Relaxed structures: P-6m2 LiPd(10-11) on Fm-3m Cu(111)

8 cells of LiPd(10-11) on 19 of Cu(111), with [14-5-6] along [2-53]; the film is strained by −0.1% and −0.4% in the plane and +0.3% along its normal. The learned potential PET-MAD placed the film on the substrate, for up to three pairs of terminations. DFT then relaxed up to 6 Å on each side of the interface, with the rest of the substrate held and the rest of the film rigid, and the same atoms of each slab alone.

The interface (114 Cu, 48 Li and 48 Pd atoms), relaxed in r2SCAN+rVV10:
210
Lattice="-1.262 -10.929 0 8.8338 -6.5574 0 0 0 35.84" pbc="T T F"
Cu 5.048 -14.577 6.577
Cu 7.572 -14.577 6.577
Cu 1.262 -12.391 6.577
Cu 3.787 -12.391 6.577
Cu 6.31 -12.391 6.577
Cu 0.001 -10.205 6.577
Cu 2.525 -10.205 6.577
Cu 5.048 -10.205 6.577
Cu 7.572 -10.205 6.577
Cu 1.263 -8.019 6.577
Cu 3.787 -8.019 6.577
Cu 6.31 -8.019 6.577
Cu 0.001 -5.834 6.577
Cu 2.525 -5.834 6.577
Cu 5.048 -5.834 6.577
Cu 7.572 -5.834 6.577
Cu 1.263 -3.648 6.577
Cu 3.787 -3.648 6.577
Cu 0.001 -1.462 6.577
Cu 7.572 -16.034 8.604
Cu 3.786 -13.849 8.604
Cu 6.31 -13.849 8.604
Cu 0 -11.663 8.604
Cu 2.524 -11.663 8.604
Cu 5.048 -11.663 8.604
Cu 7.572 -11.663 8.604
Cu 1.262 -9.477 8.604
Cu 3.786 -9.477 8.604
Cu 6.31 -9.477 8.604
Cu 0 -7.291 8.604
Cu 2.524 -7.291 8.604
Cu 5.048 -7.291 8.604
Cu 7.572 -7.291 8.604
Cu 1.262 -5.106 8.604
Cu 3.786 -5.106 8.604
Cu 6.31 -5.106 8.604
Cu 0 -2.92 8.604
Cu 2.524 -2.92 8.604
Cu 6.315 -15.298 10.637
Cu 2.529 -13.113 10.637
Cu 5.053 -13.113 10.637
Cu 7.577 -13.113 10.637
Cu -1.257 -10.927 10.637
Cu 1.267 -10.927 10.637
Cu 3.791 -10.927 10.637
Cu 6.315 -10.927 10.637
Cu 0.005 -8.741 10.637
Cu 2.529 -8.741 10.637
Cu 5.053 -8.741 10.637
Cu 7.577 -8.741 10.637
Cu 1.267 -6.555 10.637
Cu 3.791 -6.555 10.637
Cu 6.315 -6.555 10.637
Cu 0.005 -4.369 10.637
Cu 2.529 -4.369 10.637
Cu 5.053 -4.369 10.637
Cu 1.267 -2.184 10.637
Cu 5.062 -14.57 12.703
Cu 7.595 -14.568 12.689
Cu 1.277 -12.399 12.678
Cu 3.802 -12.397 12.689
Cu 6.326 -12.398 12.683
Cu 0.014 -10.204 12.674
Cu 2.534 -10.215 12.676
Cu 5.059 -10.21 12.67
Cu 7.586 -10.214 12.675
Cu 1.272 -8.018 12.689
Cu 3.797 -8.016 12.682
Cu 6.329 -8.021 12.665
Cu 0.021 -5.827 12.699
Cu 2.543 -5.832 12.697
Cu 5.067 -5.83 12.682
Cu 7.585 -5.822 12.685
Cu 1.283 -3.657 12.693
Cu 3.804 -3.646 12.693
Cu 0.007 -1.473 12.667
Cu 7.596 -16.021 14.725
Cu 6.328 -13.859 14.747
Cu -0.019 -11.686 14.679
Cu 2.517 -11.692 14.73
Cu 5.051 -11.665 14.715
Cu 7.553 -11.67 14.735
Cu 1.27 -9.482 14.715
Cu 3.779 -9.491 14.695
Cu 6.308 -9.484 14.696
Cu 2.511 -7.302 14.742
Cu 5.082 -7.302 14.698
Cu 7.578 -7.271 14.7
Cu 3.808 -5.093 14.727
Cu -0.016 -2.947 14.713
Cu 2.523 -2.922 14.742
Cu 3.77 -13.847 14.779
Cu 0.012 -7.253 14.755
Cu 1.278 -5.12 14.781
Cu 6.305 -5.094 14.75
Cu 5.078 -13.116 16.745
Cu 1.189 -10.964 16.693
Cu 3.75 -10.99 16.735
Cu -1.221 -10.908 16.741
Cu 5.019 -8.766 16.727
Cu 0.062 -8.671 16.74
Cu 7.534 -8.688 16.714
Cu 3.84 -6.59 16.658
Cu 1.173 -2.244 16.729
Cu 6.334 -15.358 16.796
Cu 7.544 -13.103 16.836
Cu 6.274 -10.856 16.792
Cu 2.574 -8.814 16.779
Cu 6.339 -6.554 16.798
Cu -0.043 -4.43 16.785
Cu 2.567 -4.388 16.78
Cu 2.444 -13.107 16.925
Cu 5.075 -4.34 16.884
Cu 1.347 -6.573 16.966
Li 8.022 -9.658 18.848
Li 5.748 -7.88 18.844
Li 6.259 -14.208 18.886
Li 4.041 -12.542 18.869
Li 2.018 -10.888 18.877
Li -0.402 -9.494 18.874
Li 3.491 -6.213 18.911
Li 1.35 -4.611 18.888
Pd 4.335 -9.942 19.007
Pd 8.116 -7.107 19.048
Pd 6.489 -11.732 19.094
Pd 2.013 -8.318 19.131
Pd -0.145 -6.755 19.107
Pd 6.009 -5.337 19.08
Pd 3.807 -3.696 19.082
Pd 1.685 -1.978 19.124
Li 6.199 -9.721 20.847
Li 6.643 -16.04 20.874
Li 4.459 -14.354 20.892
Li 2.276 -12.715 20.907
Li 0.051 -11.105 20.893
Li 3.971 -8.071 20.871
Li 1.755 -6.43 20.919
Li -0.447 -4.828 20.901
Pd 6.875 -13.428 21.234
Pd 4.681 -11.747 21.19
Pd 2.479 -10.109 21.202
Pd 0.233 -8.504 21.214
Pd 6.389 -7.132 21.211
Pd 4.205 -5.469 21.213
Pd 1.998 -3.828 21.204
Pd -0.216 -2.213 21.189
Li 4.384 -9.852 22.945
Li 6.579 -11.495 22.953
Li 2.169 -8.224 22.953
Li 8.319 -6.868 22.95
Li -0.047 -6.592 22.969
Li 6.111 -5.215 22.955
Li 3.903 -3.572 22.959
Li 1.697 -1.939 22.954
Pd 7.249 -15.216 23.274
Pd 5.043 -13.557 23.271
Pd 2.847 -11.912 23.267
Pd 0.633 -10.287 23.267
Pd 6.784 -8.922 23.26
Pd 4.572 -7.276 23.271
Pd 2.366 -5.635 23.269
Pd 0.159 -4 23.264
Li 6.963 -13.284 25.036
Li 4.755 -11.644 25.036
Li 2.546 -10.005 25.036
Li 0.338 -8.366 25.036
Li 6.49 -7 25.036
Li 4.282 -5.36 25.036
Li 2.073 -3.721 25.036
Li -0.135 -2.081 25.036
Pd 5.429 -15.354 25.333
Pd 3.221 -13.714 25.333
Pd 1.012 -12.075 25.333
Pd 7.165 -10.709 25.333
Pd -1.196 -10.436 25.333
Pd 4.956 -9.07 25.333
Pd 2.748 -7.43 25.333
Pd 0.539 -5.791 25.333
Li 7.314 -15.113 27.122
Li 5.106 -13.474 27.122
Li 2.897 -11.835 27.122
Li 0.689 -10.195 27.122
Li 6.841 -8.829 27.122
Li 4.632 -7.19 27.122
Li 2.424 -5.551 27.122
Li 0.216 -3.911 27.122
Pd 7.548 -12.498 27.383
Pd 5.339 -10.859 27.383
Pd 3.131 -9.22 27.383
Pd 0.922 -7.58 27.383
Pd 7.075 -6.214 27.383
Pd 4.866 -4.575 27.383
Pd 2.658 -2.936 27.383
Pd 0.449 -1.296 27.383
Li 5.463 -15.304 29.359
Pd 7.898 -14.334 29.353
Li 3.254 -13.664 29.359
Pd 5.689 -12.695 29.353
Li 1.046 -12.025 29.359
Pd 3.481 -11.055 29.353
Li 7.198 -10.659 29.359
Li -1.163 -10.386 29.359
Pd 1.272 -9.416 29.353
Li 4.99 -9.02 29.359
Pd 7.424 -8.05 29.353
Li 2.781 -7.38 29.359
Pd 5.216 -6.411 29.353
Li 0.573 -5.741 29.359
Pd 3.007 -4.771 29.353
Pd 0.799 -3.132 29.353

The strained slab of P-6m2 LiPd(10-11) alone (48 Li and 48 Pd atoms), relaxed in r2SCAN+rVV10:
96
Lattice="-1.262 -10.929 0 8.8338 -6.5574 0 0 0 24" pbc="T T F"
Li 6.315 -14.178 6.609
Li 4.106 -12.54 6.605
Li 1.897 -10.899 6.604
Li 8.024 -9.513 6.607
Li -0.31 -9.258 6.606
Li 5.815 -7.875 6.604
Li 3.605 -6.236 6.607
Li 1.398 -4.595 6.604
Pd 6.508 -11.599 7.218
Pd 4.299 -9.961 7.218
Pd 2.091 -8.321 7.219
Pd 8.235 -6.948 7.218
Pd -0.116 -6.681 7.218
Pd 6.026 -5.31 7.218
Pd 3.817 -3.672 7.218
Pd 1.609 -2.031 7.218
Li 6.686 -15.968 8.84
Li 4.478 -14.328 8.839
Li 2.27 -12.688 8.838
Li 0.062 -11.048 8.838
Li 6.214 -9.682 8.838
Li 4.006 -8.044 8.839
Li 1.797 -6.404 8.839
Li -0.412 -4.764 8.838
Pd 6.857 -13.435 9.189
Pd 4.649 -11.796 9.189
Pd 2.44 -10.157 9.189
Pd 0.231 -8.517 9.189
Pd 6.38 -7.149 9.189
Pd 4.171 -5.51 9.189
Pd 1.963 -3.87 9.189
Pd -0.245 -2.23 9.189
Li 6.568 -11.517 10.902
Li 4.359 -9.878 10.902
Li 2.151 -8.238 10.901
Li 8.302 -6.871 10.902
Li -0.057 -6.598 10.902
Li 6.092 -5.232 10.903
Li 3.884 -3.591 10.901
Li 1.676 -1.952 10.901
Pd 7.242 -15.229 11.26
Pd 5.033 -13.59 11.26
Pd 2.825 -11.95 11.26
Pd 0.616 -10.311 11.26
Pd 6.767 -8.944 11.26
Pd 4.559 -7.305 11.26
Pd 2.35 -5.665 11.26
Pd 0.142 -4.026 11.26
Li 6.945 -13.322 13.002
Li 4.737 -11.682 13.002
Li 2.529 -10.043 13.002
Li 0.32 -8.404 13.002
Li 6.472 -7.038 13.002
Li 4.264 -5.398 13.002
Li 2.055 -3.759 13.002
Li -0.153 -2.119 13.002
Pd 7.62 -17.031 13.299
Pd 5.412 -15.392 13.299
Pd 3.203 -13.753 13.299
Pd 0.995 -12.113 13.299
Pd 7.147 -10.747 13.299
Pd 4.938 -9.108 13.299
Pd 2.73 -7.468 13.299
Pd 0.521 -5.829 13.299
Li 7.296 -15.151 15.089
Li 5.088 -13.512 15.089
Li 2.879 -11.873 15.089
Li 0.671 -10.233 15.089
Li 6.823 -8.867 15.089
Li 4.615 -7.228 15.089
Li 2.406 -5.589 15.089
Li 0.198 -3.949 15.089
Pd 7.53 -12.536 15.349
Pd 5.322 -10.897 15.349
Pd 3.113 -9.258 15.349
Pd 0.905 -7.618 15.349
Pd 7.057 -6.252 15.349
Pd 4.848 -4.613 15.349
Pd 2.64 -2.974 15.349
Pd 0.432 -1.334 15.349
Li 5.445 -15.342 17.325
Pd 7.88 -14.372 17.319
Li 3.237 -13.702 17.325
Pd 5.671 -12.733 17.319
Li 1.028 -12.063 17.325
Pd 3.463 -11.093 17.319
Li 7.18 -10.697 17.325
Li -1.18 -10.424 17.325
Pd 1.254 -9.454 17.319
Li 4.972 -9.058 17.325
Pd 7.406 -8.088 17.319
Li 2.763 -7.418 17.325
Pd 5.198 -6.449 17.319
Li 0.555 -5.779 17.325
Pd 2.99 -4.809 17.319
Pd 0.781 -3.17 17.319
